Relaxed structures: I213 Hg3S2Cl2(100) on I-42d CuPN2(101)

1 cell of Hg3S2Cl2(100) on 4 of CuPN2(101), with [010] along [10-1]; the film is strained by −0.8% and −1.2% in the plane and +1.5% along its normal. The learned potential PET-MAD placed the film on the substrate, for up to three pairs of terminations. DFT then relaxed up to 6 Å on each side of the interface, with the rest of the substrate held and the rest of the film rigid, and the same atoms of each slab alone.

The interface (20 Cl, 40 Cu, 30 Hg, 80 N, 40 P and 20 S atoms), relaxed in r2SCAN+rVV10:
230
Lattice="0 8.8651 0 -8.9001 0 0 0 0 56" pbc="T T F"
Cu -8.887 6.995 7.006
Cu -4.437 6.995 7.006
N -7.353 8.017 7.119
N -2.903 8.017 7.119
Cu -8.682 0.445 7.823
Cu -4.232 0.445 7.823
N -7.778 2.101 8.428
N -3.328 2.101 8.428
P -4.482 3.327 8.43
P -0.032 3.327 8.43
N -5.594 6.464 8.455
N -1.144 6.464 8.455
P -6.693 7.699 8.525
P -2.243 7.699 8.525
N -5.893 0.247 9.064
N -1.442 0.247 9.064
N -8.145 4.657 9.116
N -3.695 4.657 9.116
P -6.66 1.656 9.505
P -2.21 1.656 9.505
P -8.895 6.029 9.53
P -4.445 6.029 9.53
N -5.538 2.832 9.77
N -1.088 2.832 9.77
N -7.771 7.242 9.773
N -3.321 7.242 9.773
Cu -6.67 4.378 10.408
Cu -2.22 4.378 10.408
Cu -8.893 8.808 10.461
Cu -4.443 8.808 10.461
N -7.431 1.325 10.978
N -2.981 1.325 10.978
N -5.222 5.767 10.998
N -0.772 5.767 10.998
Cu -4.469 2.68 11.444
Cu -0.019 2.68 11.444
Cu -6.676 7.136 11.459
Cu -2.226 7.136 11.459
N -7.789 4.273 12.253
N -3.339 4.273 12.253
N -5.565 8.707 12.258
N -1.115 8.707 12.258
P -6.682 1.048 12.397
P -2.232 1.048 12.397
P -4.455 5.477 12.403
P -0.005 5.477 12.403
N -5.939 2.434 12.898
N -1.489 2.434 12.898
N -8.164 6.867 12.898
N -3.714 6.867 12.898
P -6.675 3.821 13.379
P -2.225 3.821 13.379
P -4.45 8.254 13.379
P 0 8.254 13.379
N -7.788 0.587 13.534
N -3.337 0.587 13.534
N -5.563 5.02 13.534
N -1.113 5.02 13.534
Cu -4.45 2.164 14.341
Cu 0 2.164 14.341
Cu -6.675 6.596 14.341
Cu -2.225 6.596 14.341
N -7.411 3.551 14.822
N -2.961 3.551 14.822
N -5.186 7.983 14.822
N -0.736 7.983 14.822
Cu -6.675 0.506 15.303
Cu -2.225 0.506 15.303
Cu -4.45 4.938 15.303
Cu 0 4.938 15.303
N -5.563 2.082 16.11
N -1.113 2.082 16.11
N -7.788 6.515 16.11
N -3.337 6.515 16.11
P -6.675 3.28 16.265
P -2.225 3.28 16.265
P -4.45 7.713 16.265
P 0 7.713 16.265
N -8.164 0.235 16.747
N -3.714 0.235 16.747
N -5.939 4.668 16.747
N -1.489 4.668 16.747
P -4.45 1.623 17.228
P 0 1.623 17.228
P -6.675 6.055 17.228
P -2.225 6.055 17.228
N -7.788 2.821 17.383
N -3.337 2.821 17.383
N -5.563 7.253 17.383
N -1.113 7.253 17.383
Cu -4.45 4.397 18.19
Cu 0 4.397 18.19
Cu -6.675 8.83 18.19
Cu -2.225 8.83 18.19
N -5.186 1.352 18.671
N -0.736 1.352 18.671
N -7.411 5.785 18.671
N -2.961 5.785 18.671
Cu -6.675 2.74 19.152
Cu -2.225 2.74 19.152
Cu -4.45 7.172 19.152
Cu 0 7.172 19.152
N -5.563 4.316 19.959
N -1.113 4.316 19.959
N -7.788 8.749 19.959
N -3.337 8.749 19.959
P -4.45 1.082 20.114
P 0 1.082 20.114
P -6.675 5.514 20.114
P -2.225 5.514 20.114
N -8.164 2.469 20.595
N -3.714 2.469 20.595
N -5.939 6.902 20.595
N -1.489 6.902 20.595
P -4.458 3.851 21.098
P -0.008 3.859 21.096
P -6.681 8.29 21.085
P -2.23 8.289 21.093
N -5.559 0.627 21.249
N -1.114 0.629 21.241
N -3.333 5.049 21.241
N -7.786 5.058 21.241
Cu -8.897 6.624 22.043
Cu -4.435 6.611 22.019
Cu -6.703 2.217 22.053
Cu -2.228 2.205 22.093
N -5.203 3.559 22.527
N -0.753 3.6 22.537
N -7.441 8.025 22.5
N -2.979 8.003 22.515
Cu -6.676 4.984 23.045
Cu -4.451 0.544 23.062
Cu -0.003 0.604 23.056
Cu -2.236 4.975 23.094
N -1.069 6.55 23.725
N -5.512 6.582 23.678
N -7.774 2.124 23.754
N -3.341 2.09 23.803
P -6.66 7.757 23.946
P -4.451 3.308 24.017
P -0.006 3.309 24.013
P -2.213 7.737 23.981
N -5.919 0.267 24.401
N -1.467 0.257 24.385
N -3.717 4.695 24.441
N -8.148 4.696 24.481
P -4.467 6.098 24.926
P -6.691 1.616 25.011
P -2.189 1.625 24.957
P -0.013 6.13 24.963
N -7.748 7.28 25.04
N -5.553 2.816 25.103
N -1.113 2.853 25.109
N -3.294 7.238 25.086
Cu -6.574 4.455 25.77
N -5.348 5.903 26.239
N -0.767 5.926 26.337
Cu -1.691 4.258 26.504
Cu -6.61 7.211 26.722
Cu -2.287 6.893 26.913
Hg -2.786 0.858 27.179
Hg -5.285 3.718 28.013
S -7.708 3.471 28.108
S -2.922 3.471 28.13
S -7.662 8.297 28.342
Hg -8.235 5.894 28.434
S -2.903 7.909 28.757
Hg -5.299 8.072 28.878
Cl -5.383 5.624 30.369
Cl -5.173 1.521 30.456
Hg -7.576 2.971 30.52
Hg -2.938 3.897 30.511
Cl -0.933 1.452 30.642
Cl -0.727 5.674 30.68
Hg -0.784 8.077 32.331
S -3.175 7.809 32.667
S -7.283 8.163 32.668
Hg -3.521 1.332 32.79
Hg -6.973 5.765 32.79
S -7.297 3.366 32.922
S -3.197 3.731 32.922
Hg -0.797 3.549 33.271
Cl -0.916 1.245 34.955
Cl -0.678 5.853 34.955
Hg -3.022 7.502 35.068
Hg -7.472 8.462 35.068
Cl -5.128 1.244 35.182
Cl -5.366 5.854 35.182
Hg -5.247 3.549 36.866
S -7.647 3.366 37.215
S -2.847 3.732 37.215
Hg -2.523 1.333 37.346
Hg -7.971 5.765 37.345
S -2.847 7.799 37.477
S -7.647 8.164 37.477
Hg -5.247 7.981 37.826
Cl -5.128 1.421 39.51
Cl -5.366 5.677 39.51
Hg -7.472 3.069 39.624
Hg -3.022 4.029 39.624
Cl -0.916 1.421 39.738
Cl -0.678 5.677 39.738
Hg -0.797 7.981 41.421
S -3.197 7.798 41.77
S -7.297 8.164 41.77
Hg -3.521 1.332 41.901
Hg -6.973 5.765 41.901
S -7.297 3.366 42.033
S -3.197 3.731 42.033
Hg -0.797 3.549 42.382
Cl -0.916 1.245 44.066
Cl -0.678 5.853 44.066
Hg -2.997 7.518 44.179
Hg -7.492 8.44 44.179
Cl -5.125 1.131 44.283
Cl -5.374 5.976 44.287
Hg -5.258 3.546 45.873
S -7.637 3.397 45.99
S -2.876 3.701 45.973
Hg -2.548 1.399 46.497
Hg -7.957 5.703 46.508
S -2.841 7.864 46.602
S -7.649 8.101 46.603
Hg -5.245 7.973 46.961
Hg -7.834 2.069 48.12
Hg -2.645 5.028 48.097
Cl -5.48 1.464 48.631
Cl -5.003 5.637 48.629
Cl -1.101 1.569 49.007
Cl -0.501 5.562 49.025

The strained slab of I213 Hg3S2Cl2(100) alone (20 Cl, 30 Hg and 20 S atoms), relaxed in r2SCAN+rVV10:
70
Lattice="0 8.8651 0 -8.9001 0 0 0 0 34.56" pbc="T T F"
S -7.626 3.416 6.854
Hg -5.24 3.525 6.879
S -2.853 3.636 6.854
S -2.892 7.77 6.872
S -7.591 8.146 6.864
Hg -2.68 1.216 7.024
Hg -7.801 5.835 7.018
Hg -5.242 7.959 6.978
Cl -5.137 1.478 9.089
Cl -5.343 5.577 9.086
Hg -7.552 3 9.281
Hg -2.923 4.061 9.279
Cl -0.932 1.427 9.38
Cl -0.645 5.633 9.38
Hg -0.787 7.963 11.064
S -3.183 7.788 11.411
S -7.291 8.14 11.411
Hg -3.51 1.315 11.536
Hg -6.963 5.748 11.537
S -7.286 3.349 11.668
S -3.186 3.714 11.668
Hg -0.786 3.532 12.017
Cl -0.906 1.228 13.701
Cl -0.667 5.836 13.701
Hg -3.011 7.485 13.815
Hg -7.461 8.445 13.815
Cl -5.117 1.228 13.929
Cl -5.356 5.837 13.929
Hg -5.236 3.532 15.612
S -7.636 3.349 15.961
S -2.836 3.715 15.961
Hg -2.513 1.316 16.092
Hg -7.96 5.748 16.092
S -2.836 7.782 16.224
S -7.636 8.147 16.224
Hg -5.236 7.964 16.573
Cl -5.117 1.404 18.257
Cl -5.356 5.66 18.257
Hg -7.462 3.052 18.37
Hg -3.011 4.012 18.37
Cl -0.905 1.404 18.485
Cl -0.667 5.66 18.484
Hg -0.786 7.964 20.168
S -3.186 7.781 20.517
S -7.286 8.147 20.517
Hg -3.51 1.315 20.648
Hg -6.963 5.748 20.648
S -7.286 3.349 20.779
S -3.186 3.714 20.779
Hg -0.786 3.532 21.129
Cl -0.906 1.228 22.812
Cl -0.667 5.836 22.812
Hg -2.986 7.501 22.926
Hg -7.481 8.423 22.926
Cl -5.114 1.114 23.03
Cl -5.363 5.959 23.034
Hg -5.247 3.529 24.619
S -7.626 3.38 24.736
S -2.865 3.684 24.72
Hg -2.537 1.381 25.243
Hg -7.947 5.686 25.255
S -2.83 7.847 25.349
S -7.638 8.084 25.35
Hg -5.234 7.956 25.707
Hg -2.634 5.011 26.843
Hg -7.823 2.052 26.867
Cl -5.469 1.447 27.378
Cl -4.992 5.62 27.375
Cl -1.09 1.552 27.753
Cl -0.49 5.545 27.771

The interface (20 Cl, 40 Cu, 30 Hg, 80 N, 40 P and 20 S atoms), relaxed in r2SCAN+rVV10:
230
Lattice="0 8.8651 0 -8.9001 0 0 0 0 56" pbc="T T F"
Cu -8.887 6.995 7.178
Cu -4.437 6.995 7.178
N -7.353 8.017 7.29
N -2.903 8.017 7.29
Cu -8.682 0.445 7.995
Cu -4.232 0.445 7.995
N -7.778 2.101 8.599
N -3.328 2.101 8.599
P -4.482 3.327 8.602
P -0.032 3.327 8.602
N -5.594 6.464 8.627
N -1.144 6.464 8.627
P -6.693 7.699 8.697
P -2.243 7.699 8.697
N -5.893 0.247 9.235
N -1.442 0.247 9.235
N -8.145 4.657 9.287
N -3.695 4.657 9.287
P -6.66 1.656 9.676
P -2.21 1.656 9.676
P -8.895 6.029 9.701
P -4.445 6.029 9.701
N -5.538 2.832 9.942
N -1.088 2.832 9.942
N -7.771 7.242 9.945
N -3.321 7.242 9.945
Cu -6.67 4.378 10.579
Cu -2.22 4.378 10.579
Cu -8.893 8.808 10.632
Cu -4.443 8.808 10.632
N -7.431 1.325 11.15
N -2.981 1.325 11.15
N -5.222 5.767 11.169
N -0.772 5.767 11.169
Cu -4.469 2.68 11.616
Cu -0.019 2.68 11.616
Cu -6.676 7.136 11.63
Cu -2.226 7.136 11.63
N -7.789 4.273 12.425
N -3.339 4.273 12.425
N -5.565 8.707 12.429
N -1.115 8.707 12.429
P -6.682 1.048 12.568
P -2.232 1.048 12.568
P -4.455 5.477 12.575
P -0.005 5.477 12.575
N -5.939 2.434 13.069
N -1.489 2.434 13.069
N -8.164 6.867 13.069
N -3.714 6.867 13.069
P -6.675 3.821 13.55
P -2.225 3.821 13.55
P -4.45 8.254 13.55
P 0 8.254 13.55
N -7.788 0.587 13.706
N -3.337 0.587 13.706
N -5.563 5.02 13.706
N -1.113 5.02 13.706
Cu -4.45 2.164 14.513
Cu 0 2.164 14.513
Cu -6.675 6.596 14.513
Cu -2.225 6.596 14.513
N -7.411 3.551 14.994
N -2.961 3.551 14.994
N -5.186 7.983 14.994
N -0.736 7.983 14.994
Cu -6.675 0.506 15.475
Cu -2.225 0.506 15.475
Cu -4.45 4.938 15.475
Cu 0 4.938 15.475
N -5.563 2.082 16.282
N -1.113 2.082 16.282
N -7.788 6.515 16.282
N -3.337 6.515 16.282
P -6.675 3.28 16.437
P -2.225 3.28 16.437
P -4.45 7.713 16.437
P 0 7.713 16.437
N -8.164 0.235 16.918
N -3.714 0.235 16.918
N -5.939 4.668 16.918
N -1.489 4.668 16.918
P -4.45 1.623 17.399
P 0 1.623 17.399
P -6.675 6.055 17.399
P -2.225 6.055 17.399
N -7.788 2.821 17.555
N -3.337 2.821 17.555
N -5.563 7.253 17.555
N -1.113 7.253 17.555
Cu -4.45 4.397 18.361
Cu 0 4.397 18.361
Cu -6.675 8.83 18.361
Cu -2.225 8.83 18.361
N -5.186 1.352 18.843
N -0.736 1.352 18.843
N -7.411 5.785 18.843
N -2.961 5.785 18.843
Cu -6.675 2.74 19.324
Cu -2.225 2.74 19.324
Cu -4.45 7.172 19.324
Cu 0 7.172 19.324
N -5.563 4.316 20.131
N -1.113 4.316 20.131
N -7.788 8.749 20.131
N -3.337 8.749 20.131
P -4.45 1.082 20.286
P 0 1.082 20.286
P -6.675 5.514 20.286
P -2.225 5.514 20.286
N -8.164 2.469 20.767
N -3.714 2.469 20.767
N -5.939 6.902 20.767
N -1.489 6.902 20.767
P -4.456 3.851 21.271
P -0.008 3.851 21.274
P -6.678 8.297 21.254
P -2.227 8.298 21.255
N -5.563 0.63 21.411
N -1.113 0.631 21.412
N -7.787 5.055 21.412
N -3.336 5.056 21.411
Cu -8.898 6.626 22.184
Cu -4.444 6.632 22.178
Cu -6.7 2.211 22.289
Cu -2.248 2.206 22.297
N -5.193 3.564 22.707
N -0.745 3.564 22.712
N -7.449 8.028 22.666
N -2.992 8.031 22.67
Cu -4.435 0.577 23.235
Cu -0.001 0.571 23.244
Cu -2.221 4.982 23.248
Cu -6.679 4.977 23.25
N -5.535 6.582 23.834
N -1.082 6.586 23.845
N -7.799 2.093 24.052
N -3.339 2.096 24.054
P -6.676 7.765 24.117
P -2.223 7.771 24.127
P -8.899 3.334 24.212
P -4.44 3.334 24.2
N -5.921 0.266 24.553
N -1.476 0.268 24.583
N -8.169 4.728 24.608
N -3.715 4.73 24.597
P -4.483 6.117 25.065
P -0.034 6.119 25.079
P -6.6 1.633 25.155
P -2.159 1.635 25.189
N -7.773 7.282 25.21
N -3.329 7.281 25.206
N -5.564 2.889 25.277
N -1.114 2.889 25.3
N -5.348 5.928 26.381
N -0.897 5.93 26.398
Cu -6.272 4.309 26.593
Cu -1.845 4.319 26.603
Cu -6.766 6.943 26.939
Cu -2.343 6.921 26.945
Hg -6.623 1.226 27.553
Hg -2.323 1.294 27.628
Cl -7.972 3.746 27.969
Cl -3.566 3.773 27.956
Cl -8.224 7.872 28.324
Cl -3.801 7.871 28.301
S -5.944 1.163 29.962
S -1.795 1.378 30.114
Hg -8.166 5.644 30.137
Hg -5.464 3.484 30.289
S -1.655 5.461 30.345
S -5.765 5.88 30.321
Hg -8.313 1.368 30.479
Hg -1.967 7.869 30.501
Cl -8.055 3.425 32.484
Cl -8.316 7.94 32.463
Cl -3.91 3.485 32.727
Hg -1.524 5.126 32.716
Hg -5.958 6.158 32.701
Cl -3.604 7.824 32.789
Hg -3.737 1.236 34.467
S -6.137 1.052 34.816
S -1.337 1.418 34.816
Hg -6.461 3.451 34.947
Hg -1.014 7.884 34.947
S -1.337 5.485 35.078
S -6.137 5.85 35.078
Hg -3.737 5.668 35.428
Cl -3.857 3.364 37.111
Cl -3.618 7.972 37.111
Hg -5.963 0.756 37.225
Hg -1.512 1.716 37.225
Cl -8.069 3.364 37.339
Cl -8.307 7.973 37.339
Hg -8.187 5.668 39.023
S -1.687 5.485 39.371
S -5.787 5.851 39.371
Hg -5.464 3.452 39.503
Hg -2.011 7.884 39.502
S -5.787 1.053 39.634
S -1.687 1.418 39.634
Hg -8.187 1.235 39.983
Cl -8.068 3.54 41.667
Cl -8.307 7.796 41.667
Hg -1.513 5.188 41.781
Hg -5.962 6.148 41.781
Cl -3.857 3.54 41.895
Cl -3.619 7.796 41.894
Hg -3.737 1.236 43.578
S -6.137 1.052 43.927
S -1.337 1.418 43.927
Hg -6.461 3.451 44.058
Hg -1.014 7.884 44.058
S -1.337 5.485 44.19
S -6.137 5.85 44.189
Hg -3.738 5.667 44.538
Cl -3.882 3.342 46.239
Cl -3.595 7.99 46.245
Hg -5.88 0.699 46.31
Hg -1.589 1.773 46.309
Cl -8.07 3.287 46.535
Cl -8.309 8.051 46.539
Hg -5.603 3.543 48.591
Hg -1.875 7.795 48.592
S -5.796 1.118 48.741
Hg -8.186 1.228 48.716
S -1.675 1.352 48.738
Hg -8.184 5.668 48.689
S -1.628 5.491 48.818
S -5.838 5.85 48.8

The strained slab of I213 Hg3S2Cl2(100) alone (20 Cl, 30 Hg and 20 S atoms), relaxed in r2SCAN+rVV10:
70
Lattice="0 8.8651 0 -8.9001 0 0 0 0 34.56" pbc="T T F"
Cl -3.641 7.824 6.73
Cl -4.146 2.913 6.967
Cl -8.418 3.311 7.171
Hg -1.834 2.812 7.549
Cl -7.875 8.128 7.468
Hg -5.288 8.801 8.084
Hg -8.143 5.791 8.9
S -1.64 5.52 9.245
S -5.739 5.774 9.293
Hg -2.002 7.905 9.277
Hg -5.549 3.397 9.547
S -1.805 1.361 9.745
Hg -8.331 1.19 9.893
S -5.928 1.1 10.074
Cl -8.066 3.627 11.58
Cl -8.332 7.659 11.56
Hg -1.485 5.223 11.68
Hg -5.935 6.135 11.704
Cl -3.813 3.59 11.844
Cl -3.602 7.739 11.808
Hg -3.727 1.228 13.49
S -6.127 1.045 13.839
S -1.327 1.411 13.839
Hg -6.451 3.444 13.97
Hg -1.004 7.877 13.97
S -1.327 5.478 14.102
S -6.127 5.843 14.102
Hg -3.727 5.661 14.451
Cl -3.847 3.357 16.135
Cl -3.608 7.965 16.135
Hg -5.953 0.749 16.248
Hg -1.502 1.708 16.248
Cl -8.059 3.356 16.362
Cl -8.297 7.966 16.363
Hg -8.177 5.661 18.046
S -1.677 5.478 18.395
S -5.777 5.844 18.395
Hg -5.454 3.445 18.526
Hg -2.001 7.877 18.526
S -5.778 1.046 18.657
S -1.677 1.411 18.657
Hg -8.177 1.228 19.007
Cl -8.058 3.533 20.69
Cl -8.297 7.789 20.69
Hg -1.503 5.181 20.804
Hg -5.952 6.141 20.804
Cl -3.847 3.533 20.918
Cl -3.609 7.789 20.918
Hg -3.727 1.228 22.601
S -6.127 1.045 22.95
S -1.327 1.411 22.95
Hg -6.451 3.444 23.081
Hg -1.004 7.877 23.081
S -1.327 5.478 23.213
S -6.127 5.843 23.213
Hg -3.728 5.659 23.561
Hg -5.87 0.691 25.333
Hg -1.579 1.766 25.333
Cl -3.872 3.335 25.262
Cl -3.585 7.983 25.268
Cl -8.06 3.28 25.559
Cl -8.299 8.044 25.563
Hg -5.593 3.536 27.615
Hg -1.865 7.787 27.615
Hg -8.176 1.221 27.739
Hg -8.174 5.66 27.712
S -5.786 1.111 27.764
S -1.665 1.345 27.761
S -1.618 5.484 27.841
S -5.828 5.843 27.824
